Relaxed structures from a DFT study of interstitial As in B4C (Cm)

They can include metastable forms and reference structures, such as a clean host or a free molecule. Learned potentials proposed many of the starting structures, and made any amorphous part.

A periodic cell (AsB96C24, charge -1), relaxed in DD-RSH-CAM:
121
Lattice="-4.8622 0 8.8409 -8.7521 -5.594 -0.0004 8.7521 -5.594 0.0004" pbc="T T T"
B -4.328 -8.383 0.019
C -2.598 -8.376 0
B -8.734 -5.59 0.034
C -7.011 -5.594 0.012
B -4.35 -2.813 0.019
C -2.629 -2.796 0
B 0.927 -7.019 0.498
B 5.268 -6.969 0.545
B -3.473 -4.237 0.547
B 5.289 -4.229 0.531
B 0.953 -4.143 0.452
B 0.879 -9.745 0.563
B -3.462 -6.948 0.551
B 0.878 -1.435 0.562
B 2.429 -6.494 1.309
B 2.45 -4.678 1.283
B -0.488 -4.64 1.333
B -1.963 -9.296 1.363
B -4.918 -7.479 1.447
B -1.946 -7.489 1.371
B 3.83 -7.49 1.432
B -6.374 -6.505 1.384
B -0.504 -6.483 1.384
B -6.375 -4.696 1.376
B -1.957 -3.681 1.354
B 3.856 -3.699 1.424
B -1.981 -1.888 1.364
B -0.553 -10.279 1.462
B -4.93 -3.712 1.451
B -0.56 -0.902 1.462
B 1.039 -7.026 2.213
B 1.076 -4.119 2.165
B 0.932 -9.736 2.322
B -3.395 -6.976 2.295
B 5.325 -6.968 2.289
B -3.404 -4.215 2.287
B 5.346 -4.225 2.28
B 0.92 -1.451 2.332
B 1.876 -5.571 2.735
B 0.138 -5.518 2.705
B -2.52 -8.42 2.825
B -6.942 -5.592 2.816
B -2.541 -2.775 2.816
B -4.32 -8.389 2.905
B -8.732 -5.594 2.939
B -4.346 -2.796 2.918
C 1.008 -8.358 3.092
C -3.309 -5.596 3.099
C 5.449 -5.596 3.119
C 1.009 -2.842 3.112
B -4.651 -5.566 3.57
B 4.104 -5.597 3.598
B -0.359 -3.349 3.607
B -0.332 -7.919 3.682
C -1.66 -8.529 4.141
C -5.978 -5.569 4.099
C 2.757 -5.573 4.099
B -0.755 -4.971 4.064
C -1.652 -2.722 4.124
C -0.509 -6.527 4.279
B -6.791 -8.363 4.389
C -5.05 -8.377 4.391
B 1.905 -8.378 4.407
C -9.451 -5.605 4.426
B -2.472 -5.557 4.444
C -5.095 -2.783 4.408
B -2.443 -0.021 4.459
B -5.9 -6.932 4.94
B 2.879 -4.197 4.949
B -1.565 -9.815 4.957
B -1.78 -7.186 4.96
B 2.795 -6.955 4.962
B -5.946 -4.208 4.952
B -1.916 -4.014 4.958
B -1.547 -1.418 4.95
B -4.378 -9.282 5.782
B -4.408 -7.487 5.768
B -0.041 -6.714 5.777
B -8.796 -6.493 5.785
B -8.805 -4.708 5.786
As 0.064 -4.593 5.774
B -4.472 -3.678 5.808
B -4.439 -1.89 5.78
B -2.983 -10.302 5.889
B 1.397 -7.541 5.935
B -7.326 -7.409 5.862
B -3.021 -6.513 5.878
B -3.102 -4.664 5.929
B -7.382 -3.718 5.87
B 1.595 -3.522 5.938
B -2.996 -0.919 5.888
B -5.778 -9.789 6.73
B -1.538 -7.059 6.748
B 2.89 -6.961 6.72
B -5.812 -6.935 6.697
B -10.228 -4.194 6.717
B -5.873 -4.207 6.707
B -1.474 -1.427 6.713
B -1.628 -4.145 6.799
B -4.928 -8.363 7.228
B -9.352 -5.603 7.239
B -4.995 -2.781 7.231
B -0.703 -5.67 7.309
B -2.449 -5.612 7.343
B -6.693 -8.326 7.385
B -11.152 -5.606 7.363
B -6.766 -2.81 7.363
C -5.696 -5.577 7.507
C 3.028 -5.574 7.548
C -1.341 -8.435 7.564
C -1.339 -2.775 7.578
B -2.675 -8.409 8.031
B -7.04 -5.579 7.998
B 1.688 -5.628 8.043
B -2.689 -2.736 8.017
C -4.015 -8.393 8.519
C -8.379 -5.594 8.517
C 0.33 -5.607 8.512
C -4.032 -2.759 8.487
B -4.814 -5.577 8.803
C -3.096 -5.592 8.791

A periodic cell (AsB96C24, charge -2, atomic moments summing to 0.6 μB), relaxed in DD-RSH-CAM:
121
Lattice="-4.8622 0 8.8409 -8.7521 -5.594 -0.0004 8.7521 -5.594 0.0004" pbc="T T T"
B -8.678 -5.642 0.027
B -4.319 -2.807 0.008
B -3.414 -6.978 0.439
B 0.923 -9.764 0.499
B 0.922 -7.033 0.5
B 5.31 -6.954 0.521
B 5.29 -4.298 0.476
B -3.458 -4.243 0.534
B 0.906 -4.169 0.507
B 0.959 -1.447 0.525
B -1.95 -9.336 1.299
B -4.857 -7.474 1.314
B -1.921 -7.525 1.267
B -6.295 -6.478 1.328
B 2.426 -6.512 1.334
B -6.315 -4.68 1.326
B 2.412 -4.712 1.319
B -1.941 -1.912 1.349
B -0.516 -10.304 1.41
B 3.864 -7.492 1.429
B -0.523 -6.516 1.392
B -0.539 -4.694 1.409
B -4.893 -3.706 1.436
B -1.965 -3.717 1.355
B 3.852 -3.716 1.376
B -0.505 -0.929 1.434
B -7.744 -7.016 2.242
B -3.304 -6.951 2.153
B 0.974 -7.024 2.248
B 0.981 -4.155 2.249
B 5.36 -4.242 2.247
B 0.988 -9.761 2.25
B -3.414 -4.259 2.299
B -3.389 -1.383 2.288
B -2.504 -8.402 2.717
B -4.28 -8.312 2.751
B -6.873 -5.561 2.78
B 1.844 -5.612 2.764
B -2.471 -2.817 2.798
B -8.661 -5.612 2.876
B 0.041 -5.599 2.879
B -4.298 -2.806 2.908
C 1.154 -2.761 3
C 1.1 -8.386 3.093
C -3.368 -5.657 3.064
C 5.459 -5.612 3.12
B -0.25 -8.402 3.555
B -4.729 -6.093 3.629
B 4.15 -5.285 3.719
C -4.994 -7.638 4.006
B 0.006 -2.974 3.986
C -1.6 -8.427 4.055
C 2.738 -5.602 4.064
C -5.999 -5.426 4.093
C -1.511 -2.858 4.068
B -6.526 -8.323 4.151
B 1.969 -8.349 4.425
C -9.377 -5.615 4.367
B -2.475 -5.638 4.375
C -0.727 -5.643 4.375
C -5.038 -2.77 4.39
B -2.328 -0.064 4.381
B -1.471 -9.797 4.919
B -1.562 -7.063 4.923
B 2.862 -6.943 4.929
B -6.052 -6.756 4.883
B -5.901 -4.152 4.916
B -1.63 -4.189 4.918
B -1.481 -1.508 4.916
B 2.479 -4.344 5.007
B 0.97 -3.376 5.283
As -4.301 -9.411 5.443
B -4.401 -7.398 5.618
B -8.743 -6.459 5.725
B -8.731 -4.683 5.747
B -4.407 -3.694 5.749
B -4.384 -1.903 5.749
B -7.344 -7.383 5.775
B -0.083 -6.569 5.78
B -3.003 -6.508 5.846
B -0.149 -4.807 5.763
B -3.021 -4.717 5.828
B -2.905 -0.981 5.843
B -2.768 -10.448 5.911
B 1.407 -7.469 5.874
B -7.326 -3.676 5.854
B 1.435 -4.426 6.362
B -5.847 -6.992 6.648
B -1.516 -7.068 6.687
B -10.136 -4.202 6.701
B -5.824 -4.213 6.674
B -1.506 -4.228 6.675
B -1.393 -1.466 6.67
B -5.802 -1.367 6.706
B 3.011 -4.348 6.815
B -5.005 -8.382 7.214
B -9.269 -5.618 7.195
B -4.944 -2.799 7.205
B -6.813 -8.458 7.256
B -0.669 -5.672 7.262
B -2.417 -5.631 7.322
B -6.74 -2.797 7.338
B -11.041 -5.661 7.357
C -1.321 -8.435 7.529
C -5.671 -5.614 7.482
C -1.295 -2.844 7.473
C 3.146 -5.67 7.6
B 1.648 -5.459 7.628
B -2.671 -8.401 7.986
B -7.007 -5.579 7.962
B -2.637 -2.821 7.97
C -4.023 -8.391 8.46
C 0.382 -5.656 8.46
C -8.336 -5.589 8.475
C -3.975 -2.804 8.484
C -7.461 -8.424 8.758
C -11.807 -5.598 8.817
B -4.822 -5.604 8.817
C -3.107 -5.612 8.804
C -7.46 -2.801 8.825
B -0.42 -2.836 8.783

A periodic cell (AsB96C24, charge -3), relaxed in DD-RSH-CAM:
121
Lattice="-4.8622 0 8.8409 -8.7521 -5.594 -0.0004 8.7521 -5.594 0.0004" pbc="T T T"
B -8.671 -5.643 0.024
B -4.324 -2.808 0.009
B -3.417 -6.984 0.435
B 0.928 -9.763 0.498
B 0.927 -7.033 0.499
B 5.309 -6.957 0.52
B 5.292 -4.307 0.465
B -3.453 -4.245 0.529
B 0.907 -4.168 0.513
B 0.961 -1.45 0.533
B -1.949 -9.339 1.285
B -4.857 -7.482 1.315
B -1.924 -7.528 1.257
B -6.295 -6.487 1.338
B 2.429 -6.511 1.338
B -6.313 -4.686 1.33
B 2.411 -4.712 1.323
B -1.942 -1.914 1.347
B -0.513 -10.305 1.405
B 3.866 -7.494 1.432
B -0.522 -6.517 1.391
B -0.536 -4.695 1.413
B -4.89 -3.71 1.436
B -1.962 -3.719 1.354
B 3.854 -3.725 1.373
B -0.503 -0.931 1.434
B -3.304 -6.958 2.148
B 0.978 -7.022 2.25
B 5.37 -4.255 2.236
B -7.747 -7.026 2.258
B -3.412 -4.263 2.297
B -7.761 -4.169 2.25
B 0.98 -4.156 2.259
B -3.386 -1.381 2.289
B -2.503 -8.408 2.705
B -4.285 -8.324 2.753
B -6.872 -5.563 2.787
B 1.857 -5.609 2.771
B -2.467 -2.819 2.797
B -8.66 -5.611 2.878
B 0.045 -5.601 2.882
B -4.294 -2.807 2.907
C 1.138 -2.772 3.031
C 1.101 -8.386 3.094
C -3.367 -5.663 3.059
C 5.466 -5.62 3.111
B -0.249 -8.402 3.558
B -4.725 -6.1 3.639
B 4.198 -5.152 3.749
C -1.601 -8.428 4.049
C -4.993 -7.642 4.01
B 0 -2.967 4.035
C 2.762 -5.573 4.058
C -5.993 -5.425 4.093
C -1.52 -2.858 4.079
B -6.541 -8.335 4.193
B 1.975 -8.339 4.425
C -9.376 -5.61 4.369
B -2.478 -5.638 4.374
C -0.725 -5.641 4.379
C -5.035 -2.764 4.388
B -2.326 -0.062 4.377
B -1.476 -9.798 4.921
B -1.567 -7.065 4.922
B 2.874 -6.921 4.916
B -6.06 -6.758 4.891
B -1.648 -4.191 4.924
B -5.9 -4.149 4.914
B -1.48 -1.503 4.921
B 2.423 -4.357 5.033
As -4.303 -9.444 5.377
B 0.948 -3.355 5.376
B -4.395 -7.422 5.599
B -8.736 -6.447 5.723
B -8.732 -4.675 5.746
B -4.411 -3.693 5.747
B -4.379 -1.899 5.746
B -7.335 -7.356 5.776
B -0.091 -6.569 5.775
B -3.012 -6.516 5.842
B -0.155 -4.794 5.762
B -3.034 -4.728 5.828
B -2.899 -0.976 5.847
B -2.772 -10.443 5.927
B 1.408 -7.458 5.868
B -7.324 -3.668 5.851
B 1.436 -4.469 6.371
B -5.817 -6.992 6.647
B -1.521 -7.071 6.681
B -10.136 -4.202 6.703
B -5.825 -4.207 6.674
B -1.522 -4.232 6.671
B -1.389 -1.464 6.67
B -5.794 -1.354 6.699
B -5.705 -9.915 6.803
B -6.881 -8.477 7.204
B -5.043 -8.387 7.224
B -9.263 -5.616 7.194
B -4.945 -2.793 7.202
B -0.67 -5.676 7.257
B -2.418 -5.634 7.322
B -6.739 -2.791 7.334
B -11.033 -5.662 7.36
C -1.328 -8.435 7.531
C -5.659 -5.609 7.482
C -1.301 -2.845 7.468
C 3.167 -5.657 7.59
B 1.662 -5.484 7.601
B -6.999 -5.598 7.946
B -2.691 -8.398 7.956
B -2.642 -2.823 7.964
C -4.033 -8.391 8.459
C 0.389 -5.666 8.451
C -8.327 -5.592 8.472
C -3.977 -2.805 8.487
C -7.478 -8.428 8.737
C -11.8 -5.602 8.824
B -4.819 -5.6 8.82
C -3.106 -5.612 8.807
C -7.46 -2.802 8.822
B -0.428 -2.843 8.781

A periodic cell (AsB96C24, net moment 1 μB), relaxed in r2SCAN with forces of up to 0.16 eV/Å left:
121
Lattice="-4.8622 0 8.8409 -8.7521 -5.594 -0.0004 8.7521 -5.594 0.0004" pbc="T T T"
B -4.331 -2.767 0.011
B 0.924 -7.038 0.418
B 0.874 -9.737 0.488
B -3.504 -6.934 0.514
B 5.261 -6.903 0.543
B -3.486 -4.215 0.503
B 0.897 -4.128 0.451
B 0.857 -1.406 0.507
B 5.235 -4.201 0.56
B -2.007 -9.274 1.347
B -1.995 -7.477 1.325
B -6.386 -6.474 1.339
B -0.541 -6.518 1.295
B 2.416 -6.477 1.269
B -6.381 -4.677 1.329
B -0.547 -4.653 1.302
B 2.41 -4.664 1.283
B -1.979 -3.677 1.328
B -1.985 -1.871 1.34
B -0.585 -10.25 1.411
B -4.958 -7.454 1.412
B 3.816 -7.47 1.4
B -4.949 -3.686 1.401
B 3.803 -3.659 1.422
B -0.581 -0.881 1.423
B 0.996 -7.022 2.153
B -3.433 -4.197 2.241
B 0.983 -4.136 2.173
B -3.453 -9.777 2.283
B 0.928 -9.738 2.253
B 5.319 -6.95 2.269
B -3.445 -6.946 2.257
B 0.926 -1.407 2.259
B 0.128 -5.582 2.573
B 1.867 -5.582 2.69
B -2.579 -8.369 2.788
B -6.955 -5.572 2.776
B -2.558 -2.775 2.771
B -4.379 -8.358 2.892
B -8.742 -5.574 2.884
B -4.355 -2.788 2.871
C 1.037 -8.34 3.076
C -3.387 -5.565 3.051
C 5.436 -5.574 3.097
C 1.026 -2.807 3.073
B -4.721 -5.588 3.541
B -0.313 -8.376 3.563
B 4.092 -5.562 3.563
B -0.312 -2.802 3.581
C 2.743 -5.579 4.046
C -1.654 -8.429 4.087
C -6.037 -5.58 4.088
C -1.652 -2.741 4.094
As -0.602 -5.601 4.29
C -5.12 -8.374 4.369
B 1.937 -8.353 4.391
C -9.458 -5.584 4.382
B 6.307 -5.583 4.411
B -2.636 -5.544 4.43
C -5.075 -2.789 4.356
B 1.9 -2.799 4.407
B -1.57 -9.776 4.924
B -6.001 -6.951 4.928
B 2.86 -6.943 4.916
B -5.949 -4.209 4.919
B 2.799 -4.221 4.931
B -1.565 -1.396 4.939
B -1.782 -4.057 4.951
B -1.623 -7.151 5.059
B -4.452 -9.289 5.744
B -4.518 -7.493 5.719
B -8.802 -4.696 5.745
B -4.442 -3.684 5.742
B -4.384 -1.901 5.73
B -3.016 -10.263 5.85
B -8.808 -6.485 5.76
B -3.17 -6.497 5.782
B -7.378 -3.682 5.844
B -7.404 -7.48 5.852
B 1.512 -7.487 5.907
B 0.16 -4.79 5.915
B -3.085 -4.678 5.856
B 1.395 -3.66 5.888
B -2.992 -0.893 5.852
B -0.424 -7.37 6.398
C 0.652 -6.259 6.478
B -1.498 -9.78 6.677
B -5.891 -6.973 6.676
B -5.855 -4.206 6.671
B -1.462 -4.189 6.669
B 2.896 -4.238 6.7
B -5.723 -1.363 6.69
B -1.481 -1.412 6.688
B -1.95 -7.033 6.83
B -4.977 -8.396 7.194
B -9.363 -5.584 7.209
B -4.928 -2.795 7.183
B -6.768 -8.388 7.341
B -11.172 -5.584 7.334
B -2.486 -5.515 7.323
B -6.688 -2.805 7.34
C -1.135 -8.369 7.431
B -0.694 -5.642 7.363
C -5.732 -5.586 7.457
C 2.948 -5.615 7.523
C -1.327 -2.797 7.493
B -2.632 -8.287 7.73
B 1.437 -5.764 7.697
B -7.065 -5.588 7.963
B -2.659 -2.773 7.982
C -3.928 -8.416 8.425
C -8.4 -5.573 8.484
C -3.999 -2.759 8.472
C 0.261 -5.524 8.627
B -9.231 -8.37 8.831
C -7.508 -8.382 8.82
C -11.909 -5.575 8.808
B -4.844 -5.582 8.751
B 3.823 -5.572 8.821
C -3.138 -5.546 8.771
C -7.457 -2.761 8.816

A periodic cell (AsB96C24, charge -2, net moment 1 μB), relaxed in r2SCAN with forces of up to 0.14 eV/Å left:
121
Lattice="-4.8622 0 8.8409 -8.7521 -5.594 -0.0004 8.7521 -5.594 0.0004" pbc="T T T"
B -4.301 -8.341 0.027
B -8.694 -5.587 0.01
B 0.964 -7.007 0.439
B 0.916 -9.741 0.537
B -3.41 -6.942 0.527
B 5.295 -6.95 0.501
B -3.467 -4.22 0.505
B 5.304 -4.219 0.499
B 0.912 -4.09 0.477
B 0.942 -1.438 0.519
B -1.935 -9.308 1.331
B -1.913 -7.506 1.33
B -0.48 -6.507 1.315
B 2.458 -6.462 1.272
B 2.428 -4.648 1.297
B -1.964 -3.682 1.321
B -1.949 -1.881 1.333
B -0.517 -10.279 1.434
B -4.879 -7.457 1.43
B 3.852 -7.466 1.388
B -6.314 -6.482 1.355
B -6.339 -4.675 1.356
B -0.524 -4.671 1.372
B -4.916 -3.694 1.41
B 3.861 -3.678 1.412
B -0.51 -0.899 1.43
B 1.074 -7.034 2.15
B -3.367 -6.966 2.245
B 5.344 -6.962 2.249
B -3.396 -4.234 2.244
B 5.366 -4.222 2.249
B 0.982 -4.148 2.248
B 0.957 -9.728 2.303
B -7.764 -7.009 2.285
B 0.096 -5.675 2.744
B 1.872 -5.581 2.715
B -2.494 -8.421 2.778
B -6.849 -5.572 2.798
B -2.535 -2.776 2.763
B -4.283 -8.372 2.872
B -8.674 -5.589 2.904
B -4.335 -2.791 2.874
C -3.232 -5.621 3.002
C 0.998 -8.327 3.068
C 5.47 -5.598 3.093
C 1.081 -2.779 3.123
B -0.357 -7.894 3.641
B 4.123 -5.583 3.555
B -0.229 -3.1 3.724
C -0.62 -6.344 4.003
B -4.376 -5.417 3.993
C -1.63 -8.559 4.097
C 2.777 -5.557 4.054
C -5.891 -5.534 4.071
C -1.644 -2.79 4.065
B -2.153 -5.661 4.157
C -4.996 -8.367 4.364
B 1.897 -8.35 4.373
B -6.701 -8.33 4.382
C -9.413 -5.62 4.387
C -5.104 -2.745 4.371
B -2.411 -0.045 4.425
B -1.531 -9.835 4.917
B -1.677 -7.229 4.888
B -5.862 -6.884 4.919
B 2.811 -6.923 4.923
B -6.006 -4.2 4.917
B 2.91 -4.189 4.919
B -1.514 -1.451 4.928
B -1.901 -4.055 5.005
B -3.41 -5.028 5.289
As 0.078 -4.571 5.442
B -0.03 -6.593 5.625
B -4.352 -9.308 5.75
B -4.363 -7.531 5.725
B -8.782 -4.7 5.747
B 1.373 -7.475 5.843
B -7.281 -7.41 5.841
B -2.969 -6.605 5.778
B -8.758 -6.492 5.75
B -7.398 -3.671 5.827
B -4.523 -3.585 5.767
B -4.461 -1.824 5.778
B -2.95 -10.31 5.853
B 1.614 -3.535 5.915
B -2.971 -0.92 5.876
B -2.942 -3.974 6.361
B -1.468 -6.994 6.646
B -5.758 -9.781 6.7
B -10.177 -7.023 6.705
B -5.77 -6.925 6.671
B 2.856 -6.915 6.687
B -10.202 -4.18 6.675
B -5.884 -4.161 6.672
B -1.368 -4.045 6.816
B -4.892 -8.366 7.194
B -9.319 -5.591 7.204
B -0.629 -5.602 7.214
B -11.115 -5.596 7.335
B -2.432 -5.529 7.255
B -6.793 -2.761 7.317
B -5.048 -2.715 7.26
B -6.663 -8.324 7.356
C -1.299 -8.372 7.481
C -5.672 -5.546 7.471
C 3.054 -5.548 7.53
B -2.723 -2.944 7.625
C -1.226 -2.721 7.599
B -2.632 -8.403 7.96
B -7.011 -5.566 7.969
B 1.709 -5.588 7.99
C -3.959 -8.394 8.475
C -8.346 -5.583 8.484
C 0.36 -5.59 8.459
C -3.987 -2.736 8.456
C -7.429 -8.378 8.815
C -11.832 -5.587 8.824
B -4.797 -5.555 8.782
C -3.081 -5.559 8.757
B -9.201 -2.789 8.814
C -7.484 -2.775 8.801
